Relaxed crystal structures

Si54O (R-3m), no spin, relaxed in r2SCAN:
{"group": "R-3m", "cell": {"a": 11.541, "c": 28.681}, "sites": [["O", "3a", 0, 0, 0], ["Si", "6c", 0, 0, 0.0559], ["Si", "6c", 0, 0, 0.3753], ["Si", "6c", 0, 0, 0.7075], ["Si", "18h", 0.8887, 0.1113, 0.1548], ["Si", "18h", 0.1133, 0.8867, 0.9263], ["Si", "18h", 0.1116, 0.8884, 0.265], ["Si", "18h", 0.8884, 0.1116, 0.8179], ["Si", "18h", 0.2221, 0.7779, 0.1528], ["Si", "18h", 0.7779, 0.2221, 0.9301], ["Si", "36i", 0.331, 0.3314, 0.0416]]}
